Relaxed crystal structures

La4Y4Sc7AlO24 (P1), relaxed in r2SCAN:
{"group": "P1", "cell": {"a": 9.672, "b": 11.018, "c": 5.715, "alpha": 90.04, "beta": 90.18, "gamma": 55.32}, "sites": [["La", "1a", 0, 0.3685, 0.045], ["La", "1a", -0.009, 0.8744, 0.0407], ["La", "1a", -0.0013, 0.1377, 0.5408], ["La", "1a", -0.0063, 0.6289, 0.5389], ["Y", "1a", 0.4857, 0.1399, 0.93], ["Y", "1a", 0.4942, 0.6354, 0.9337], ["Y", "1a", 0.4915, 0.8776, 0.4349], ["Y", "1a", 0.4854, 0.3677, 0.4343], ["Al", "1a", 0.2509, 0.2469, 0.4957], ["Sc", "1a", 0.2507, 0.7484, 0.4924], ["Sc", "1a", 0.733, 0.009, 0.4925], ["Sc", "1a", 0.7342, 0.5048, 0.4925], ["Sc", "1a", 0.2527, 1.0023, 0.9924], ["Sc", "1a", 0.2477, 0.5009, 0.9934], ["Sc", "1a", 0.7344, 0.7593, 0.9925], ["Sc", "1a", 0.7336, 0.2606, 0.9928], ["O", "1a", 0.0077, 0.4106, 0.4712], ["O", "1a", -0.0082, 0.9293, 0.4633], ["O", "1a", -0.0048, 0.0844, 0.9668], ["O", "1a", -0.0091, 0.5835, 0.9671], ["O", "1a", 0.4802, 0.0807, 0.539], ["O", "1a", 0.4926, 0.5613, 0.5501], ["O", "1a", 0.4933, 0.943, 0.0473], ["O", "1a", 0.4895, 0.4426, 0.0506], ["O", "1a", 0.2052, 0.1293, 0.3055], ["O", "1a", 0.1912, 0.6266, 0.2961], ["O", "1a", 0.7871, 0.8272, 0.3036], ["O", "1a", 0.795, 0.325, 0.2966], ["O", "1a", 0.2033, 0.1798, 0.7838], ["O", "1a", 0.1925, 0.68, 0.7967], ["O", "1a", 0.7843, 0.8887, 0.7998], ["O", "1a", 0.7907, 0.3851, 0.8013], ["O", "1a", 0.3132, 0.87, 0.6937], ["O", "1a", 0.2995, 0.3662, 0.6882], ["O", "1a", 0.6747, 0.6898, 0.6885], ["O", "1a", 0.6692, 0.193, 0.6931], ["O", "1a", 0.302, 0.3194, 0.2102], ["O", "1a", 0.3123, 0.8199, 0.1929], ["O", "1a", 0.67, 0.1393, 0.1906], ["O", "1a", 0.6767, 0.6345, 0.1913]]}

La3YSc3AlO12 (P1), relaxed in r2SCAN:
{"group": "P1", "cell": {"a": 5.554, "b": 5.669, "c": 7.938, "alpha": 89.75, "beta": 89.77, "gamma": 90.26}, "sites": [["Y", "1a", 0.9883, 0.0601, 0.243], ["La", "1a", 0.0095, 0.9626, 0.7573], ["La", "1a", 0.51, 0.5394, 0.2443], ["La", "1a", 0.4892, 0.4604, 0.7552], ["Al", "1a", 0.0037, 0.5019, 0.0032], ["Sc", "1a", 0.5001, -0.0003, 0.0039], ["Sc", "1a", 0.0023, 0.5049, 0.4962], ["Sc", "1a", 0.5, 0.0004, 0.4953], ["O", "1a", 0.0867, 0.46, 0.2373], ["O", "1a", 0.9166, 0.5271, 0.7637], ["O", "1a", 0.382, 0.9748, 0.2483], ["O", "1a", 0.5864, 0.0196, 0.7512], ["O", "1a", 0.7328, 0.2917, 0.0468], ["O", "1a", 0.2795, 0.6996, 0.958], ["O", "1a", 0.206, 0.2239, 0.9572], ["O", "1a", 0.8069, 0.7853, 0.0541], ["O", "1a", 0.706, 0.2978, 0.4453], ["O", "1a", 0.3094, 0.6943, 0.5462], ["O", "1a", 0.2009, 0.2033, 0.5477], ["O", "1a", 0.8111, 0.8105, 0.4368]]}

La3Sc2AlO9 (P-3c1), relaxed in r2SCAN:
{"group": "P-3c1", "cell": {"a": 5.633, "c": 13.616}, "sites": [["La", "2a", 0, 0, 0.25], ["La", "4d", "1/3", "2/3", 0.4176], ["Al", "2b", 0, 0, 0], ["Sc", "4d", "1/3", "2/3", 0.1628], ["O", "6f", 0.5776, 0, 0.25], ["O", "12g", 0.0857, 0.3171, 0.0792]]}

La3Sc2AlO9 (C2/c), relaxed in r2SCAN:
{"group": "C2/c", "cell": {"a": 9.66, "b": 5.629, "c": 13.765, "beta": 90.29}, "sites": [["La", "4e", 0, 0.0132, 0.25], ["La", "8f", 0.1679, 0.4923, 0.4198], ["Sc", "8f", 0.1661, 0.4986, 0.6636], ["Al", "4a", 0, 0, 0], ["O", "4e", 0, 0.5968, 0.25], ["O", "8f", 0.0531, 0.2308, 0.0966], ["O", "8f", 0.1075, 0.2437, 0.5616], ["O", "8f", 0.1611, 0.0842, 0.9227], ["O", "8f", 0.2154, 0.2605, 0.271]]}

La3Sc2AlO9 (C2/c), relaxed in SCAN:
{"group": "C2/c", "cell": {"a": 9.648, "b": 5.614, "c": 13.738, "beta": 90.27}, "sites": [["La", "4e", 0, 0.0127, 0.25], ["La", "8f", 0.1679, 0.4922, 0.4198], ["Sc", "8f", 0.1659, 0.4988, 0.6635], ["Al", "4a", 0, 0, 0], ["O", "4e", 0, 0.5987, 0.25], ["O", "8f", 0.0519, 0.2316, 0.0968], ["O", "8f", 0.1079, 0.2425, 0.5619], ["O", "8f", 0.1618, 0.0862, 0.9232], ["O", "8f", 0.2148, 0.2597, 0.2709]]}

La2Sc4O9 (C2/m), relaxed in r2SCAN:
{"group": "C2/m", "cell": {"a": 14.224, "b": 3.323, "c": 8.395, "beta": 102.21}, "sites": [["La", "4i", 0.1321, 0.5, 0.485], ["Sc", "4i", 0.1916, 0.5, 0.1248], ["Sc", "4i", 0.4712, 0.5, 0.1673], ["O", "4i", 0.1192, 0, 0.2544], ["O", "4i", 0.3258, 0.5, 0.0341], ["O", "4i", 0.2778, 0.5, 0.3563], ["O", "4i", 0.4667, 0, 0.3169], ["O", "2b", 0, 0.5, 0]]}

La3Sc2AlO9 (P21/c), relaxed in r2SCAN:
{"group": "P2_1/n", "cell": {"a": 9.721, "b": 5.592, "c": 13.807, "beta": 89.8}, "sites": [["La", "4e", 0.0118, 0.9907, 0.2618], ["La", "4e", 0.3431, 0.9935, 0.5913], ["La", "4e", 0.6775, 0.9927, 0.9294], ["Al", "2a", 0, 0, 0], ["Al", "2d", 0, 0, 0.5], ["Sc", "4e", 0.334, -0.0001, 0.3374], ["Sc", "4e", 0.6666, -0.0005, 0.1642], ["O", "4e", 0.8343, 0.0789, 0.0725], ["O", "4e", 0.1548, 0.0782, 0.4167], ["O", "4e", 0.4918, 0.0889, 0.7417], ["O", "4e", 0.9048, 0.7278, 0.9475], ["O", "4e", 0.2305, 0.7103, 0.278], ["O", "4e", 0.5643, 0.7037, 0.6049], ["O", "4e", 0.6183, 0.7043, 0.0772], ["O", "4e", 0.9592, 0.7281, 0.4186], ["O", "4e", 0.2956, 0.7131, 0.7462]]}

La3Sc2AlO9 (P-1), relaxed in r2SCAN:
{"group": "P-1", "cell": {"a": 5.609, "b": 5.61, "c": 12.525, "alpha": 77.22, "beta": 77.22, "gamma": 90.03}, "sites": [["La", "2i", 0.9089, 0.4466, 0.1726], ["La", "2i", 0.4202, 0.9451, 0.1731], ["La", "2i", 0.7567, 0.2452, 0.4989], ["Sc", "1a", 0, 0, 0], ["Sc", "1e", 0.5, 0.5, 0], ["Sc", "2i", 0.3319, 0.3384, 0.3386], ["Al", "2i", 0.8336, 0.8385, 0.3351], ["O", "2i", 0.6802, 0.7897, 0.0317], ["O", "2i", 0.2097, 0.7099, 0.9705], ["O", "2i", 0.9927, 0.8973, 0.1761], ["O", "2i", 0.332, 0.3944, 0.1697], ["O", "2i", 0.5854, 0.6313, 0.3093], ["O", "2i", 0.0761, 0.0426, 0.3638], ["O", "2i", 0.0389, 0.5625, 0.3634], ["O", "2i", 0.6305, 0.1137, 0.3088], ["O", "2i", 0.6766, 0.7615, 0.4919]]}
